Relaxed structures from a DFT study of Ru at the Σ3 (112)[1-10] symmetric tilt grain boundary in fcc Cu

They can include metastable forms and reference structures, such as a clean host or a free molecule. Learned potentials proposed many of the starting structures, and made any amorphous part.

A periodic cell (Cu231Ru), relaxed in r2SCAN with the first 20 atoms held:
232
Lattice="5.0567 6.1932 0 -5.0567 6.1932 0 0 0 42.5377" pbc="T T T"
Cu 0 0.061 0.922
Cu -1.264 4.151 0.874
Cu 1.264 4.15 0.874
Cu -2.528 6.254 0.922
Cu 0 6.254 0.922
Cu 2.528 6.254 0.922
Cu -1.264 10.344 0.874
Cu 1.264 10.344 0.874
Cu -2.529 3.63 40.982
Cu 0 3.63 40.982
Cu 2.529 3.63 40.982
Cu 0 9.823 40.982
Cu -3.793 5.758 41.424
Cu -1.264 5.758 41.424
Cu 1.264 5.758 41.424
Cu 3.793 5.758 41.424
Cu -1.264 1.926 42.401
Cu 1.264 1.926 42.401
Cu -1.264 8.119 42.401
Cu 1.264 8.119 42.401
Cu 0.001 2.33 2.025
Cu -2.527 8.524 2.024
Cu 0.002 8.524 2.024
Cu 2.53 8.524 2.023
Cu -3.79 6.584 2.958
Cu -1.263 6.585 2.959
Cu 1.266 6.585 2.959
Cu 3.794 6.585 2.959
Cu -2.525 4.5 3.234
Cu 0.003 4.5 3.232
Cu 2.531 4.5 3.234
Cu 0.003 10.693 3.232
Cu -1.262 2.542 4.209
Cu 1.267 2.542 4.209
Cu -1.262 8.735 4.209
Cu 1.267 8.735 4.209
Cu 0.002 0.496 5.03
Cu -2.527 6.689 5.032
Cu 0.001 6.689 5.031
Cu 2.53 6.689 5.031
Cu -1.262 4.625 5.551
Cu 1.265 4.625 5.552
Cu -1.263 10.818 5.552
Cu 1.264 10.818 5.551
Cu 0.001 2.594 6.395
Cu -2.527 8.787 6.396
Cu 0.001 8.787 6.395
Cu 2.529 8.786 6.397
Cu -3.793 6.717 7.158
Cu -1.265 6.717 7.158
Cu 1.262 6.717 7.156
Cu 3.794 6.717 7.156
Cu -2.531 4.657 7.796
Cu -0.002 4.658 7.8
Cu 2.526 4.658 7.799
Cu -0.002 10.851 7.8
Cu -1.266 2.605 8.582
Cu 1.262 2.606 8.581
Cu -1.266 8.799 8.581
Cu 1.262 8.799 8.582
Cu -0.003 0.541 9.32
Cu -2.531 6.733 9.319
Cu -0.003 6.734 9.32
Cu 2.525 6.733 9.314
Cu -3.797 4.674 10.01
Cu -1.269 4.674 10.009
Cu 1.26 4.674 10.012
Cu 3.787 4.673 10.012
Cu -0.003 2.617 10.771
Cu -2.533 8.809 10.769
Cu -0.006 8.81 10.771
Cu 2.524 8.81 10.767
Cu -3.798 6.748 11.498
Cu -1.269 6.748 11.497
Cu 1.262 6.747 11.493
Cu 3.784 6.747 11.493
Cu -2.535 4.687 12.203
Cu -0.005 4.687 12.206
Cu 2.522 4.683 12.21
Cu -0.008 10.88 12.206
Cu -1.272 2.627 12.959
Cu 1.258 2.627 12.968
Cu -1.271 8.82 12.968
Cu 1.259 8.82 12.958
Cu -0.015 0.568 13.675
Cu -2.536 6.76 13.677
Cu -0.001 6.761 13.675
Cu 2.52 6.756 13.68
Cu -3.802 4.695 14.388
Cu -1.272 4.695 14.388
Cu 1.254 4.698 14.4
Cu 3.785 4.698 14.4
Cu -0.015 2.643 15.167
Cu -2.537 8.835 15.171
Cu -0.003 8.836 15.167
Cu 2.519 8.825 15.161
Cu -3.816 6.776 15.838
Cu -1.26 6.776 15.837
Cu 1.259 6.774 15.865
Cu 3.779 6.774 15.865
Cu -2.538 4.688 16.562
Cu -0.013 4.713 16.575
Cu 2.518 4.708 16.579
Cu -0.006 10.906 16.575
Cu -1.279 2.638 17.398
Cu 1.234 2.668 17.387
Cu 1.26 8.831 17.397
Cu -1.253 8.861 17.387
Cu -0.03 0.59 18.041
Ru -2.538 6.782 18.037
Cu 0.011 6.784 18.04
Cu 2.519 6.779 18.041
Cu 1.257 4.696 18.749
Cu 3.779 4.696 18.749
Cu -3.816 4.676 18.75
Cu -1.261 4.677 18.751
Cu -0.009 2.661 19.713
Cu -2.538 8.857 19.714
Cu -0.011 8.854 19.711
Cu 2.519 8.857 19.713
Cu -3.818 6.717 20.193
Cu -1.257 6.718 20.193
Cu 1.261 6.725 20.171
Cu 3.778 6.725 20.171
Cu -1.271 4.364 21.142
Cu 1.258 4.367 21.143
Cu -1.277 10.561 21.143
Cu 1.25 10.557 21.141
Cu -1.276 2.138 22.123
Cu 1.252 2.135 22.141
Cu -1.278 8.328 22.142
Cu 1.25 8.331 22.122
Cu -0.019 0.037 22.229
Cu -2.539 6.221 22.219
Cu -0.002 6.229 22.229
Cu 2.517 6.227 22.221
Cu -2.542 3.943 23.299
Cu -0.013 3.946 23.3
Cu 2.516 3.945 23.303
Cu -0.013 10.14 23.3
Cu -3.806 5.877 24.25
Cu -1.277 5.877 24.25
Cu 1.256 5.875 24.258
Cu 3.775 5.875 24.258
Cu -0.017 1.774 24.504
Cu -2.543 7.964 24.503
Cu -0.013 7.967 24.505
Cu 2.514 7.967 24.495
Cu -1.28 3.726 25.489
Cu 1.249 3.725 25.491
Cu -1.279 9.918 25.491
Cu 1.25 9.92 25.489
Cu -2.542 5.773 26.319
Cu -0.014 5.775 26.319
Cu 2.515 5.772 26.329
Cu -0.013 11.968 26.319
Cu -1.279 1.647 26.83
Cu 1.251 1.647 26.831
Cu -1.277 7.84 26.831
Cu 1.253 7.84 26.83
Cu -2.541 3.679 27.678
Cu -0.014 3.681 27.678
Cu 2.515 3.679 27.679
Cu -0.012 9.874 27.677
Cu -3.804 5.753 28.442
Cu -1.277 5.753 28.442
Cu 1.25 5.753 28.445
Cu 3.783 5.753 28.445
Cu -0.01 1.622 29.08
Cu -2.538 7.815 29.083
Cu -0.01 7.815 29.08
Cu 2.518 7.814 29.083
Cu -1.274 3.676 29.865
Cu 1.254 3.676 29.864
Cu -1.274 9.87 29.864
Cu 1.254 9.869 29.865
Cu -2.537 5.745 30.604
Cu -0.01 5.745 30.605
Cu 2.519 5.745 30.603
Cu -0.007 11.938 30.605
Cu -1.272 1.614 31.295
Cu 1.256 1.615 31.294
Cu -1.272 7.808 31.294
Cu 1.256 7.808 31.295
Cu -2.536 3.675 32.053
Cu -0.008 3.676 32.053
Cu 2.521 3.675 32.053
Cu -0.008 9.869 32.053
Cu -3.799 5.74 32.783
Cu -1.271 5.74 32.783
Cu 1.258 5.74 32.782
Cu 3.786 5.74 32.782
Cu -0.005 1.611 33.49
Cu -2.534 7.804 33.489
Cu -0.005 7.805 33.49
Cu 2.523 7.804 33.49
Cu -1.269 3.673 34.247
Cu 1.259 3.673 34.247
Cu -1.27 9.866 34.247
Cu 1.259 9.866 34.247
Cu -2.533 5.736 34.966
Cu -0.004 5.737 34.964
Cu 2.524 5.736 34.964
Cu -0.005 11.93 34.964
Cu -1.267 1.609 35.676
Cu 1.261 1.609 35.676
Cu -1.268 7.803 35.676
Cu 1.261 7.802 35.676
Cu -2.531 3.671 36.452
Cu -0.003 3.671 36.452
Cu 2.525 3.671 36.452
Cu -0.003 9.864 36.452
Cu -3.795 5.729 37.143
Cu -1.266 5.73 37.143
Cu 1.262 5.73 37.143
Cu 3.79 5.73 37.143
Cu -0.001 1.608 37.851
Cu -2.529 7.801 37.851
Cu -0.001 7.801 37.851
Cu 2.527 7.801 37.851
Cu -1.265 3.668 38.678
Cu 1.263 3.668 38.679
Cu -1.265 9.861 38.678
Cu 1.264 9.861 38.678
Cu -2.529 5.72 39.306
Cu 0 5.72 39.306
Cu 2.528 5.72 39.306
Cu 0 11.913 39.306
Cu -1.263 1.606 40.012
Cu 1.266 1.606 40.013
Cu -1.263 7.799 40.012
Cu 1.265 7.799 40.012

A periodic cell (Cu231Ru), relaxed in r2SCAN with the first 20 atoms held:
232
Lattice="5.0567 6.1932 0 -5.0567 6.1932 0 0 0 42.5377" pbc="T T T"
Cu 0 0.061 0.922
Cu -1.264 4.151 0.874
Cu 1.264 4.15 0.874
Cu -2.528 6.254 0.922
Cu 0 6.254 0.922
Cu 2.528 6.254 0.922
Cu -1.264 10.344 0.874
Cu 1.264 10.344 0.874
Cu -2.529 3.63 40.982
Cu 0 3.63 40.982
Cu 2.529 3.63 40.982
Cu 0 9.823 40.982
Cu -3.793 5.758 41.424
Cu -1.264 5.758 41.424
Cu 1.264 5.758 41.424
Cu 3.793 5.758 41.424
Cu -1.264 1.926 42.401
Cu 1.264 1.926 42.401
Cu -1.264 8.119 42.401
Cu 1.264 8.119 42.401
Cu 0.001 2.33 2.024
Cu -2.527 8.523 2.025
Cu 0.001 8.524 2.025
Cu 2.53 8.523 2.024
Cu -3.791 6.583 2.959
Cu -1.262 6.583 2.958
Cu 1.266 6.583 2.959
Cu 3.794 6.583 2.959
Cu -2.525 4.498 3.235
Cu 0.003 4.498 3.234
Cu 2.531 4.498 3.235
Cu 0.003 10.691 3.236
Cu -1.262 2.539 4.21
Cu 1.266 2.539 4.21
Cu -1.262 8.733 4.212
Cu 1.267 8.733 4.21
Cu 0.001 0.492 5.032
Cu -2.526 6.685 5.031
Cu 0.001 6.685 5.031
Cu 2.53 6.685 5.032
Cu -1.264 4.621 5.554
Cu 1.265 4.621 5.553
Cu -1.264 10.814 5.555
Cu 1.265 10.815 5.554
Cu 0 2.588 6.397
Cu -2.529 8.782 6.397
Cu 0.001 8.782 6.397
Cu 2.529 8.781 6.397
Cu -3.793 6.713 7.158
Cu -1.265 6.712 7.159
Cu 1.263 6.713 7.158
Cu 3.792 6.712 7.159
Cu -2.532 4.652 7.8
Cu -0.002 4.652 7.8
Cu 2.526 4.652 7.801
Cu -0.003 10.845 7.801
Cu -1.267 2.6 8.583
Cu 1.261 2.6 8.584
Cu -1.267 8.793 8.581
Cu 1.262 8.793 8.584
Cu -0.004 0.534 9.32
Cu -2.532 6.727 9.322
Cu -0.004 6.727 9.322
Cu 2.524 6.727 9.32
Cu -3.799 4.668 10.013
Cu -1.269 4.667 10.009
Cu 1.259 4.668 10.014
Cu 3.787 4.667 10.013
Cu -0.007 2.608 10.772
Cu -2.534 8.802 10.769
Cu -0.005 8.802 10.769
Cu 2.524 8.802 10.772
Cu -3.8 6.74 11.502
Cu -1.271 6.741 11.501
Cu 1.259 6.74 11.502
Cu 3.786 6.74 11.499
Cu -2.534 4.678 12.203
Cu -0.009 4.677 12.203
Cu 2.522 4.679 12.209
Cu -0.008 10.872 12.208
Cu -1.272 2.615 12.968
Cu 1.254 2.619 12.963
Cu -1.272 8.812 12.96
Cu 1.258 8.812 12.963
Cu -0.01 0.558 13.69
Cu -2.538 6.751 13.682
Cu -0.008 6.751 13.682
Cu 2.521 6.752 13.69
Cu -3.799 4.689 14.39
Cu -1.274 4.683 14.386
Cu 1.251 4.69 14.391
Cu 3.783 4.688 14.395
Cu -0.01 2.628 15.175
Cu -2.542 8.819 15.159
Cu -0.008 8.818 15.159
Cu 2.516 8.821 15.175
Cu -3.801 6.767 15.869
Cu -1.275 6.759 15.857
Cu 1.251 6.768 15.869
Cu 3.781 6.766 15.876
Cu -2.532 4.696 16.564
Cu -0.019 4.696 16.564
Cu 2.505 4.695 16.561
Cu 0.001 10.889 16.559
Cu -1.277 2.64 17.404
Cu 1.259 2.643 17.399
Cu -1.276 8.81 17.365
Cu 1.246 8.835 17.398
Cu 0.004 0.608 18.04
Cu -2.534 6.781 18.036
Cu -0.017 6.781 18.036
Cu 2.502 6.801 18.04
Cu -3.767 4.698 18.727
Cu -1.274 4.697 18.734
Cu 1.219 4.699 18.73
Ru 3.783 4.713 18.76
Cu -0.008 2.681 19.714
Cu -2.542 8.848 19.718
Cu -0.01 8.848 19.718
Cu 2.512 8.874 19.714
Cu -3.807 6.727 20.163
Cu -1.275 6.725 20.163
Cu 1.256 6.728 20.164
Cu 3.781 6.772 20.19
Cu -1.277 4.376 21.128
Cu 1.266 4.374 21.128
Cu 1.236 10.566 21.127
Cu -1.278 10.557 21.194
Cu 1.249 2.141 22.134
Cu -1.28 2.159 22.137
Cu 1.249 8.334 22.135
Cu -0.016 0.044 22.218
Cu -2.545 6.229 22.205
Cu -0.01 6.229 22.205
Cu 2.518 6.237 22.218
Cu -1.279 8.326 22.153
Cu -2.549 3.963 23.291
Cu -0.01 3.964 23.291
Cu 2.508 3.952 23.316
Cu -0.01 10.145 23.316
Cu -3.809 5.891 24.246
Cu -1.279 5.894 24.24
Cu 1.25 5.89 24.246
Cu 3.778 5.887 24.253
Cu -0.019 1.786 24.491
Cu -2.546 7.974 24.509
Cu -0.015 7.974 24.51
Cu 2.514 7.979 24.492
Cu -1.281 3.739 25.476
Cu 1.244 3.734 25.491
Cu -1.281 9.929 25.495
Cu 1.252 9.927 25.491
Cu -2.544 5.782 26.312
Cu -0.015 5.782 26.312
Cu 2.511 5.78 26.318
Cu -0.014 11.973 26.318
Cu -1.279 1.655 26.822
Cu 1.248 1.654 26.828
Cu -1.279 7.848 26.832
Cu 1.251 7.847 26.828
Cu -2.539 3.687 27.675
Cu -0.018 3.687 27.674
Cu 2.512 3.687 27.678
Cu -0.013 9.881 27.678
Cu -3.804 5.76 28.441
Cu -1.277 5.761 28.436
Cu 1.25 5.759 28.441
Cu 3.78 5.761 28.44
Cu -0.011 1.628 29.078
Cu -2.54 7.822 29.079
Cu -0.01 7.822 29.079
Cu 2.518 7.821 29.078
Cu -1.275 3.683 29.864
Cu 1.252 3.682 29.862
Cu -1.275 9.876 29.862
Cu 1.255 9.875 29.863
Cu -2.537 5.751 30.601
Cu -0.011 5.751 30.601
Cu 2.519 5.75 30.602
Cu -0.01 11.944 30.602
Cu -1.273 1.619 31.292
Cu 1.256 1.619 31.292
Cu -1.273 7.812 31.291
Cu 1.256 7.811 31.292
Cu 2.52 3.679 32.05
Cu -2.537 3.679 32.052
Cu -0.008 3.679 32.052
Cu -0.008 9.872 32.05
Cu -3.8 5.743 32.78
Cu -1.271 5.744 32.78
Cu 1.257 5.743 32.78
Cu 3.785 5.744 32.781
Cu -0.006 1.614 33.488
Cu -2.534 7.807 33.487
Cu -0.006 7.808 33.487
Cu 2.522 7.808 33.488
Cu -1.27 3.676 34.245
Cu 1.259 3.676 34.246
Cu -1.27 9.87 34.244
Cu 1.258 9.869 34.246
Cu -2.533 5.739 34.963
Cu -0.005 5.739 34.963
Cu 2.523 5.739 34.963
Cu -0.004 11.932 34.963
Cu -1.268 1.612 35.675
Cu 1.261 1.611 35.675
Cu -1.268 7.805 35.674
Cu 1.26 7.805 35.675
Cu -2.532 3.673 36.451
Cu -0.003 3.673 36.45
Cu 2.525 3.674 36.451
Cu -0.004 9.867 36.451
Cu -3.795 5.731 37.142
Cu -1.267 5.732 37.142
Cu 1.262 5.732 37.142
Cu 3.79 5.732 37.141
Cu -0.001 1.609 37.85
Cu -2.53 7.803 37.85
Cu -0.001 7.803 37.85
Cu 2.527 7.803 37.85
Cu -1.265 3.669 38.678
Cu 1.263 3.669 38.678
Cu -1.265 9.862 38.678
Cu 1.263 9.862 38.678
Cu -2.529 5.721 39.306
Cu 0 5.721 39.305
Cu 2.528 5.721 39.305
Cu -0.001 11.914 39.305
Cu -1.263 1.607 40.012
Cu 1.265 1.607 40.012
Cu -1.263 7.8 40.012
Cu 1.265 7.8 40.012

A periodic cell (Cu231Ru), relaxed in r2SCAN with the first 20 atoms held:
232
Lattice="5.0567 6.1932 0 -5.0567 6.1932 0 0 0 42.5377" pbc="T T T"
Cu 0 0.061 0.922
Cu -1.264 4.151 0.874
Cu 1.264 4.15 0.874
Cu -2.528 6.254 0.922
Cu 0 6.254 0.922
Cu 2.528 6.254 0.922
Cu -1.264 10.344 0.874
Cu 1.264 10.344 0.874
Cu -2.529 3.63 40.982
Cu 0 3.63 40.982
Cu 2.529 3.63 40.982
Cu 0 9.823 40.982
Cu -3.793 5.758 41.424
Cu -1.264 5.758 41.424
Cu 1.264 5.758 41.424
Cu 3.793 5.758 41.424
Cu -1.264 1.926 42.401
Cu 1.264 1.926 42.401
Cu -1.264 8.119 42.401
Cu 1.264 8.119 42.401
Cu 0.001 2.326 2.025
Cu -2.527 8.52 2.025
Cu 0.001 8.52 2.025
Cu 2.53 8.52 2.025
Cu -3.791 6.573 2.956
Cu -1.262 6.573 2.956
Cu 1.266 6.573 2.956
Cu 3.794 6.574 2.956
Cu -2.525 4.488 3.242
Cu 0.003 4.488 3.243
Cu 2.531 4.488 3.242
Cu 0.003 10.681 3.242
Cu -1.262 2.522 4.211
Cu 1.267 2.522 4.211
Cu -1.262 8.715 4.211
Cu 1.267 8.715 4.211
Cu 0.001 0.468 5.029
Cu -2.527 6.661 5.029
Cu 0.002 6.661 5.029
Cu 2.53 6.661 5.03
Cu -1.263 4.596 5.561
Cu 1.266 4.596 5.561
Cu -1.264 10.789 5.561
Cu 1.265 10.79 5.56
Cu 0 2.559 6.398
Cu -2.528 8.752 6.398
Cu 0.001 8.752 6.398
Cu 2.529 8.752 6.398
Cu -3.793 6.68 7.157
Cu -1.265 6.679 7.157
Cu 1.264 6.679 7.158
Cu 3.792 6.679 7.157
Cu -2.53 4.618 7.804
Cu -0.002 4.618 7.804
Cu 2.526 4.618 7.806
Cu -0.002 10.811 7.804
Cu -1.266 2.562 8.584
Cu 1.262 2.563 8.584
Cu -1.266 8.756 8.584
Cu 1.262 8.755 8.584
Cu -0.003 0.494 9.321
Cu -2.531 6.687 9.32
Cu -0.003 6.688 9.321
Cu 2.525 6.687 9.321
Cu -1.268 4.625 10.014
Cu 1.26 4.626 10.016
Cu -1.268 10.819 10.016
Cu 1.259 10.819 10.014
Cu -0.004 2.565 10.771
Cu -2.533 8.758 10.771
Cu -0.005 8.758 10.772
Cu 2.524 8.757 10.772
Cu -3.797 6.693 11.5
Cu -1.27 6.693 11.5
Cu 1.259 6.694 11.5
Cu 3.788 6.694 11.5
Cu -2.534 4.629 12.204
Cu -0.007 4.63 12.21
Cu 2.522 4.629 12.208
Cu -0.006 10.823 12.21
Cu -1.27 2.567 12.965
Cu 1.258 2.567 12.966
Cu -1.271 8.759 12.966
Cu 1.257 8.761 12.965
Cu -0.007 0.505 13.683
Cu -2.536 6.696 13.683
Cu -0.007 6.698 13.683
Cu 2.521 6.697 13.681
Cu -1.275 4.632 14.393
Cu 1.256 4.631 14.393
Cu -1.272 10.824 14.393
Cu 1.259 10.826 14.393
Cu -0.009 2.57 15.172
Cu -2.537 8.76 15.17
Cu -0.008 8.763 15.172
Cu 2.52 8.762 15.166
Cu -3.802 6.704 15.863
Cu -1.274 6.704 15.863
Cu 1.255 6.704 15.86
Cu 3.783 6.704 15.86
Cu -2.538 4.631 16.574
Cu -0.013 4.636 16.564
Cu 2.519 4.631 16.568
Cu -0.007 10.829 16.564
Cu -1.277 2.571 17.394
Cu 1.253 2.573 17.397
Cu -1.274 8.766 17.397
Cu 1.256 8.764 17.394
Cu -0.012 0.522 18.027
Cu -2.54 6.711 18.027
Cu -0.011 6.715 18.027
Cu 2.517 6.714 18.023
Cu -1.273 4.63 18.734
Cu 1.249 4.637 18.725
Cu 3.786 4.637 18.725
Cu 1.251 10.823 18.734
Cu -0.015 2.611 19.695
Cu -2.541 8.796 19.683
Cu -0.01 8.805 19.696
Cu 2.516 8.8 19.708
Cu -3.81 6.675 20.143
Cu -1.271 6.675 20.144
Cu 1.252 6.68 20.144
Cu 3.781 6.679 20.144
Cu -1.278 4.312 21.12
Cu 1.248 4.297 21.108
Cu -1.272 10.489 21.108
Cu 1.254 10.505 21.12
Cu -1.278 2.092 22.143
Cu 1.238 2.063 22.148
Cu -1.267 8.256 22.149
Cu 1.25 8.284 22.145
Cu -2.541 6.169 22.173
Cu -0.006 6.164 22.172
Cu 2.516 6.191 22.174
Cu -0.019 12.357 22.172
Cu -2.542 3.929 23.293
Cu -0.035 3.927 23.297
Ru 2.515 3.927 23.317
Cu 0.008 10.12 23.296
Cu -3.806 5.888 24.216
Cu -1.278 5.888 24.215
Cu 1.236 5.922 24.23
Cu 3.794 5.922 24.231
Cu -0.004 1.794 24.546
Cu -0.025 7.987 24.547
Cu 2.513 7.986 24.529
Cu -2.543 7.944 24.604
Cu -1.283 3.759 25.492
Cu 1.237 3.766 25.521
Cu -1.265 9.959 25.522
Cu 1.254 9.953 25.492
Cu -2.543 5.821 26.303
Cu -0.021 5.824 26.304
Cu 2.514 5.822 26.305
Cu -0.007 12.017 26.305
Cu -1.276 1.69 26.847
Cu 1.248 7.883 26.846
Cu 1.247 1.69 26.873
Cu -1.275 7.883 26.874
Cu -2.542 3.727 27.681
Cu -0.021 3.732 27.691
Cu 2.515 3.729 27.692
Cu -0.006 9.925 27.691
Cu -3.803 5.799 28.443
Cu -1.278 5.799 28.442
Cu 1.252 5.799 28.437
Cu 3.78 5.799 28.437
Cu -0.014 1.666 29.098
Cu -2.539 7.858 29.103
Cu -0.008 7.859 29.098
Cu 2.517 7.859 29.088
Cu -1.279 3.719 29.874
Cu 1.252 3.719 29.873
Cu -1.274 9.913 29.873
Cu 1.257 9.912 29.874
Cu -2.538 5.784 30.608
Cu -0.009 5.784 30.604
Cu 2.519 5.784 30.606
Cu -0.01 11.978 30.605
Cu -1.274 1.65 31.301
Cu 1.255 1.651 31.305
Cu -1.272 7.843 31.306
Cu 1.257 7.844 31.301
Cu -2.537 3.708 32.063
Cu -0.009 3.71 32.057
Cu 2.52 3.709 32.059
Cu -0.008 9.903 32.057
Cu -3.8 5.77 32.786
Cu -1.271 5.77 32.786
Cu 1.256 5.771 32.786
Cu 3.786 5.771 32.786
Cu -0.007 1.64 33.494
Cu -2.534 7.832 33.498
Cu -0.005 7.833 33.494
Cu 2.522 7.833 33.495
Cu -1.269 3.699 34.253
Cu 1.258 3.699 34.25
Cu -1.269 9.892 34.251
Cu 1.257 9.892 34.253
Cu -2.533 5.759 34.967
Cu -0.005 5.76 34.968
Cu 2.524 5.759 34.967
Cu -0.004 11.954 34.968
Cu -1.268 1.63 35.679
Cu 1.259 1.631 35.679
Cu -1.267 7.823 35.68
Cu 1.261 7.823 35.679
Cu -2.532 3.69 36.456
Cu -0.003 3.69 36.456
Cu 2.525 3.689 36.454
Cu -0.003 9.883 36.456
Cu -3.795 5.745 37.145
Cu -1.267 5.745 37.145
Cu 1.262 5.745 37.145
Cu 3.79 5.745 37.145
Cu -0.002 1.621 37.853
Cu -2.53 7.814 37.851
Cu -0.001 7.814 37.853
Cu 2.527 7.814 37.853
Cu -1.265 3.677 38.681
Cu 1.264 3.677 38.681
Cu -1.265 9.87 38.681
Cu 1.263 9.87 38.682
Cu -2.529 5.727 39.307
Cu 0 5.728 39.306
Cu 2.528 5.728 39.306
Cu 0 11.921 39.306
Cu -1.264 1.61 40.013
Cu 1.265 1.61 40.012
Cu -1.264 7.803 40.012
Cu 1.266 7.803 40.013
